Relaxed structures from a DFT study of CO adsorbed on Si-terminated tetragonal MoSi2(112) precovered with 7.3 O per nm²

They can include metastable forms and reference structures, such as a clean host or a free molecule. Learned potentials proposed many of the starting structures, and made any amorphous part.

A slab (CMo24O10Si60), relaxed in rev-vdW-DF2 with the first 48 atoms held:
95
Lattice="12.8556 0 0 -3.222 9.6417 0 0 0 25" pbc="T T F"
Si 3.178 3.18 6
Si 9.606 3.18 6
Si -0.039 6.394 6
Si 6.389 6.394 6
Si 3.172 9.608 6
Si 9.6 9.608 6
Si 5.609 2.397 6.673
Si 12.036 2.397 6.673
Si 2.392 5.611 6.673
Si 8.82 5.611 6.673
Si -0.825 8.825 6.673
Si 5.603 8.825 6.673
Mo 1.581 1.583 7.321
Mo 8.009 1.583 7.321
Mo 4.793 4.797 7.321
Mo 11.22 4.797 7.321
Mo 1.576 8.011 7.321
Mo 8.004 8.011 7.321
Si 3.982 0.769 7.968
Si 10.41 0.769 7.968
Si 0.765 3.983 7.968
Si 7.193 3.983 7.968
Si 3.977 7.197 7.968
Si 10.404 7.197 7.968
Si 3.196 3.199 8.641
Si 9.624 3.199 8.641
Si -0.02 6.413 8.641
Si 6.407 6.413 8.641
Si 3.191 9.627 8.641
Si 9.619 9.627 8.641
Mo 5.597 2.385 9.289
Mo 12.024 2.385 9.289
Mo 2.38 5.599 9.289
Mo 8.808 5.599 9.289
Mo -0.836 8.813 9.289
Mo 5.591 8.813 9.289
Si 1.57 1.571 9.937
Si 7.997 1.571 9.937
Si 4.781 4.785 9.937
Si 11.209 4.785 9.937
Si 1.564 7.999 9.937
Si 7.992 7.999 9.937
Si 4 0.787 10.609
Si 10.428 0.787 10.609
Si 0.784 4.001 10.609
Si 7.212 4.001 10.609
Si 3.995 7.215 10.609
Si 10.423 7.215 10.609
Mo -0.014 6.373 11.23
Mo 12.784 0.003 11.314
Mo 9.634 3.148 11.319
Mo 3.218 3.201 11.275
Mo 6.376 6.434 11.259
Mo 3.188 9.628 11.266
Si 2.4 5.575 11.846
Si -0.784 2.368 11.871
Si 5.533 8.78 11.891
Si 5.567 2.401 12.045
Si 8.786 5.604 11.95
Si -0.805 8.731 12.073
Si 1.63 1.597 12.495
Si 4.803 4.907 12.535
Si 8.014 7.959 12.505
Si 1.599 8.068 12.53
Si 7.981 1.669 12.612
Si -1.542 4.87 12.698
Mo 10.388 7.178 13.068
Mo 3.971 0.768 13.164
Mo 0.907 3.93 13.152
Mo 7.175 4.075 13.192
Mo 3.893 7.236 13.216
Mo 10.453 0.766 13.47
Si 9.695 3.153 13.812
Si 9.522 9.288 13.941
Si 3.011 2.931 14.093
Si -0.836 2.833 14.325
Si 1.873 5.976 14.258
Si 5.498 8.87 14.299
Si 6.787 6.124 14.439
Si 5.814 0.405 14.646
Si 5.623 2.944 14.706
O 5.591 7.238 14.843
O 3.872 8.958 14.829
Si -0.798 9.246 14.815
O 8.952 4.228 14.858
Si 9.476 5.922 15.009
O 0.897 0.362 15.075
Si -1.032 6.915 15.112
O 4.149 3.575 15.199
O 0.541 6.334 15.227
C 10.709 0.538 15.445
O 7.975 6.467 15.548
O 6.168 1.659 15.677
O 10.734 6.078 16.128
O 10.838 0.441 16.596

A slab (CMo24O10Si60), relaxed in rev-vdW-DF2 with the first 48 atoms held:
95
Lattice="12.8556 0 0 -3.222 9.6417 0 0 0 25" pbc="T T F"
Si 3.178 3.18 6
Si 9.606 3.18 6
Si -0.039 6.394 6
Si 6.389 6.394 6
Si 3.172 9.608 6
Si 9.6 9.608 6
Si 5.609 2.397 6.673
Si 12.036 2.397 6.673
Si 2.392 5.611 6.673
Si 8.82 5.611 6.673
Si -0.825 8.825 6.673
Si 5.603 8.825 6.673
Mo 1.581 1.583 7.321
Mo 8.009 1.583 7.321
Mo 4.793 4.797 7.321
Mo 11.22 4.797 7.321
Mo 1.576 8.011 7.321
Mo 8.004 8.011 7.321
Si 3.982 0.769 7.968
Si 10.41 0.769 7.968
Si 0.765 3.983 7.968
Si 7.193 3.983 7.968
Si 3.977 7.197 7.968
Si 10.404 7.197 7.968
Si 3.196 3.199 8.641
Si 9.624 3.199 8.641
Si -0.02 6.413 8.641
Si 6.407 6.413 8.641
Si 3.191 9.627 8.641
Si 9.619 9.627 8.641
Mo 5.597 2.385 9.289
Mo 12.024 2.385 9.289
Mo 2.38 5.599 9.289
Mo 8.808 5.599 9.289
Mo -0.836 8.813 9.289
Mo 5.591 8.813 9.289
Si 1.57 1.571 9.937
Si 7.997 1.571 9.937
Si 4.781 4.785 9.937
Si 11.209 4.785 9.937
Si 1.564 7.999 9.937
Si 7.992 7.999 9.937
Si 4 0.787 10.609
Si 10.428 0.787 10.609
Si 0.784 4.001 10.609
Si 7.212 4.001 10.609
Si 3.995 7.215 10.609
Si 10.423 7.215 10.609
Mo 3.205 3.171 11.215
Mo 9.602 3.232 11.269
Mo -0.029 6.415 11.302
Mo 6.382 6.422 11.348
Mo 3.213 9.627 11.332
Mo 9.621 9.606 11.301
Si 5.597 2.374 11.858
Si 12.021 2.406 11.913
Si 8.782 5.596 11.904
Si -0.833 8.806 11.897
Si 2.42 5.514 11.981
Si 5.562 8.849 12.022
Si 8.054 1.706 12.529
Si 1.665 1.642 12.584
Si -1.598 4.811 12.593
Si 4.808 4.816 12.583
Si 1.565 8.002 12.602
Si 8.029 8.07 12.631
Mo 10.441 0.871 13.137
Mo 0.765 3.948 13.067
Mo 4.067 0.713 13.189
Mo 7.164 4.033 13.223
Mo 10.374 7.186 13.195
Mo 3.954 7.163 13.25
Si -3.035 9.505 13.841
Si 0.152 6.237 13.875
Si 3.075 9.532 13.959
Si 6.194 7.003 14.175
Si 5.228 2.716 14.262
Si 10.087 2.983 14.276
Si -0.785 8.974 14.442
Si 8.854 5.694 14.457
Si 2.255 5.646 14.599
Si 5.774 9.537 14.744
O 12.181 0.951 14.79
O 8.829 3.99 14.79
O 7.151 5.721 14.757
O -0.885 7.259 14.801
Si -0.165 2.606 14.975
Si 2.212 3.38 15.038
O 7.447 0.378 15.131
O 3.735 2.672 15.094
C 3.741 7.312 15.242
O 6.354 8.136 15.437
O 11.222 3.219 15.489
O 1.112 2.643 16.089
O 3.683 7.447 16.404

A slab (CMo24O10Si60), relaxed in rev-vdW-DF2 with the first 48 atoms held:
95
Lattice="12.8556 0 0 -3.222 9.6417 0 0 0 25" pbc="T T F"
Si 3.178 3.18 6
Si 9.606 3.18 6
Si -0.039 6.394 6
Si 6.389 6.394 6
Si 3.172 9.608 6
Si 9.6 9.608 6
Si 5.609 2.397 6.673
Si 12.036 2.397 6.673
Si 2.392 5.611 6.673
Si 8.82 5.611 6.673
Si -0.825 8.825 6.673
Si 5.603 8.825 6.673
Mo 1.581 1.583 7.321
Mo 8.009 1.583 7.321
Mo 4.793 4.797 7.321
Mo 11.22 4.797 7.321
Mo 1.576 8.011 7.321
Mo 8.004 8.011 7.321
Si 3.982 0.769 7.968
Si 10.41 0.769 7.968
Si 0.765 3.983 7.968
Si 7.193 3.983 7.968
Si 3.977 7.197 7.968
Si 10.404 7.197 7.968
Si 3.196 3.199 8.641
Si 9.624 3.199 8.641
Si -0.02 6.413 8.641
Si 6.407 6.413 8.641
Si 3.191 9.627 8.641
Si 9.619 9.627 8.641
Mo 5.597 2.385 9.289
Mo 12.024 2.385 9.289
Mo 2.38 5.599 9.289
Mo 8.808 5.599 9.289
Mo -0.836 8.813 9.289
Mo 5.591 8.813 9.289
Si 1.57 1.571 9.937
Si 7.997 1.571 9.937
Si 4.781 4.785 9.937
Si 11.209 4.785 9.937
Si 1.564 7.999 9.937
Si 7.992 7.999 9.937
Si 4 0.787 10.609
Si 10.428 0.787 10.609
Si 0.784 4.001 10.609
Si 7.212 4.001 10.609
Si 3.995 7.215 10.609
Si 10.423 7.215 10.609
Mo 6.406 6.385 11.19
Mo 3.206 3.188 11.296
Mo 9.629 3.201 11.319
Mo -0.034 6.432 11.276
Mo 3.169 9.633 11.29
Mo 9.603 9.622 11.267
Si 5.613 2.398 11.827
Si 2.399 5.61 11.943
Si 8.794 5.601 11.863
Si -0.88 8.804 11.916
Si 5.638 8.732 11.953
Si 11.996 2.378 12.072
Si -1.588 4.891 12.537
Si 8.053 8.035 12.529
Si 8.016 1.59 12.567
Si 1.573 1.663 12.595
Si 4.899 4.861 12.583
Si 1.618 7.995 12.599
Mo 4.026 7.189 13.104
Mo 3.937 0.744 13.206
Mo 10.356 0.715 13.174
Mo 7.27 3.98 13.194
Mo 0.786 4.07 13.173
Mo 10.394 7.225 13.236
Si 6.232 0.121 13.814
Si 3.416 3.053 13.811
Si 9.503 2.924 14.091
Si 8.67 5.739 14.31
Si 0.486 6.206 14.32
Si 5.707 2.426 14.45
Si -0.818 8.947 14.471
Si 12.293 0.42 14.578
Si 5.777 8.795 14.635
Si -0.693 3.019 14.764
O 2.57 4.117 14.803
O -0.775 7.242 14.799
O 4.004 8.814 14.794
O -2.524 8.947 14.793
O 7.039 5.62 14.898
Si 5.564 6.463 14.929
Si 3.092 5.773 14.964
O 10.645 3.538 15.228
O 1.645 6.412 15.528
O -0.193 1.659 15.633
O 4.442 5.78 16.005
C 5.623 2.258 16.279
O 5.648 2.237 17.432

A slab (CMo24O10Si60), relaxed in rev-vdW-DF2 with the first 48 atoms held:
95
Lattice="12.8556 0 0 -3.222 9.6417 0 0 0 25" pbc="T T F"
Si 3.178 3.18 6
Si 9.606 3.18 6
Si -0.039 6.394 6
Si 6.389 6.394 6
Si 3.172 9.608 6
Si 9.6 9.608 6
Si 5.609 2.397 6.673
Si 12.036 2.397 6.673
Si 2.392 5.611 6.673
Si 8.82 5.611 6.673
Si -0.825 8.825 6.673
Si 5.603 8.825 6.673
Mo 1.581 1.583 7.321
Mo 8.009 1.583 7.321
Mo 4.793 4.797 7.321
Mo 11.22 4.797 7.321
Mo 1.576 8.011 7.321
Mo 8.004 8.011 7.321
Si 3.982 0.769 7.968
Si 10.41 0.769 7.968
Si 0.765 3.983 7.968
Si 7.193 3.983 7.968
Si 3.977 7.197 7.968
Si 10.404 7.197 7.968
Si 3.196 3.199 8.641
Si 9.624 3.199 8.641
Si -0.02 6.413 8.641
Si 6.407 6.413 8.641
Si 3.191 9.627 8.641
Si 9.619 9.627 8.641
Mo 5.597 2.385 9.289
Mo 12.024 2.385 9.289
Mo 2.38 5.599 9.289
Mo 8.808 5.599 9.289
Mo -0.836 8.813 9.289
Mo 5.591 8.813 9.289
Si 1.57 1.571 9.937
Si 7.997 1.571 9.937
Si 4.781 4.785 9.937
Si 11.209 4.785 9.937
Si 1.564 7.999 9.937
Si 7.992 7.999 9.937
Si 4 0.787 10.609
Si 10.428 0.787 10.609
Si 0.784 4.001 10.609
Si 7.212 4.001 10.609
Si 3.995 7.215 10.609
Si 10.423 7.215 10.609
Mo -0.039 6.428 11.248
Mo 6.398 6.39 11.247
Mo 3.164 9.621 11.196
Mo 9.603 9.626 11.24
Mo 3.192 3.17 11.317
Mo 9.645 3.19 11.271
Si 5.613 2.356 11.887
Si 8.839 5.558 11.883
Si 2.378 5.656 11.946
Si -0.877 8.789 11.93
Si 5.6 8.775 11.98
Si 12.02 2.379 12.051
Si 8.048 1.548 12.455
Si -1.611 4.914 12.522
Si 1.601 8.05 12.509
Si 8.015 8.067 12.549
Si 1.61 1.642 12.624
Si 5.039 5.032 12.887
Mo 10.379 0.767 13.149
Mo 7.301 3.89 13.148
Mo 3.954 7.296 13.106
Mo 4.013 0.719 13.22
Mo 0.765 4.071 13.186
Mo 10.317 7.252 13.195
Si 3.407 3.364 13.758
Si 9.454 2.961 14.054
Si 3.025 9.418 14.217
Si 8.056 6.006 14.273
Si 5.969 2.233 14.378
Si 0.282 6.106 14.407
Si -0.883 8.897 14.413
Si 5.421 9.244 14.614
Si 12.199 0.387 14.667
Si -0.788 2.939 14.695
O 4.271 2.341 14.805
O 2.557 4.326 14.821
O -0.923 7.194 14.824
O -2.587 8.952 14.78
Si 2.985 6.007 15.009
O 10.593 3.602 15.156
Si 5.327 6.98 15.211
O 6.913 6.539 15.415
O 1.465 6.51 15.512
O -0.286 1.653 15.683
C 2.669 9.191 16.08
O 4.191 6.182 16.188
O 2.353 9.121 17.181

A slab (Mo24O9Si60), relaxed in rev-vdW-DF2 with the first 48 atoms held:
93
Lattice="12.8556 0 0 -3.222 9.6417 0 0 0 25" pbc="T T F"
Si 3.178 3.18 6
Si 9.606 3.18 6
Si -0.039 6.394 6
Si 6.389 6.394 6
Si 3.172 9.608 6
Si 9.6 9.608 6
Si 5.609 2.397 6.673
Si 12.036 2.397 6.673
Si 2.392 5.611 6.673
Si 8.82 5.611 6.673
Si -0.825 8.825 6.673
Si 5.603 8.825 6.673
Mo 1.581 1.583 7.321
Mo 8.009 1.583 7.321
Mo 4.793 4.797 7.321
Mo 11.22 4.797 7.321
Mo 1.576 8.011 7.321
Mo 8.004 8.011 7.321
Si 3.982 0.769 7.968
Si 10.41 0.769 7.968
Si 0.765 3.983 7.968
Si 7.193 3.983 7.968
Si 3.977 7.197 7.968
Si 10.404 7.197 7.968
Si 3.196 3.199 8.641
Si 9.624 3.199 8.641
Si -0.02 6.413 8.641
Si 6.407 6.413 8.641
Si 3.191 9.627 8.641
Si 9.619 9.627 8.641
Mo 5.597 2.385 9.289
Mo 12.024 2.385 9.289
Mo 2.38 5.599 9.289
Mo 8.808 5.599 9.289
Mo -0.836 8.813 9.289
Mo 5.591 8.813 9.289
Si 1.57 1.571 9.937
Si 7.997 1.571 9.937
Si 4.781 4.785 9.937
Si 11.209 4.785 9.937
Si 1.564 7.999 9.937
Si 7.992 7.999 9.937
Si 4 0.787 10.609
Si 10.428 0.787 10.609
Si 0.784 4.001 10.609
Si 7.212 4.001 10.609
Si 3.995 7.215 10.609
Si 10.423 7.215 10.609
Mo 3.205 3.163 11.211
Mo 6.393 6.406 11.235
Mo 9.603 3.222 11.264
Mo -0.044 6.42 11.285
Mo 3.205 9.628 11.284
Mo 9.621 9.618 11.299
Si 5.604 2.355 11.871
Si 8.755 5.598 11.922
Si -0.834 8.805 11.893
Si 12.009 2.418 11.951
Si 2.444 5.514 12.012
Si 5.585 8.814 12.045
Si 8.034 1.692 12.537
Si 4.84 4.848 12.526
Si 1.604 7.99 12.545
Si 1.686 1.671 12.614
Si -1.6 4.826 12.585
Si 8.011 8.074 12.588
Mo 0.769 3.985 13.072
Mo 3.985 7.188 13.137
Mo 4.075 0.678 13.184
Mo 10.415 0.847 13.172
Mo 7.138 4.028 13.223
Mo 10.365 7.205 13.203
Si -3.065 9.534 13.816
Si 0.209 6.244 13.878
Si 3.033 9.356 14.083
Si 5.151 2.707 14.29
Si 10.024 2.926 14.374
Si 8.792 5.707 14.437
Si -0.767 8.949 14.41
Si 2.387 5.938 14.715
Si 5.806 6.823 14.655
Si 5.651 9.376 14.705
O 12.226 0.984 14.818
O 8.801 4.002 14.816
O 7.09 5.737 14.791
O -0.876 7.244 14.782
Si -0.147 2.663 14.984
Si 2.221 3.605 15.101
O 7.393 0.359 15.189
O 3.778 3.006 15.237
O 11.213 3.231 15.504
O 6.173 8.082 15.677
O 1.112 2.802 16.108
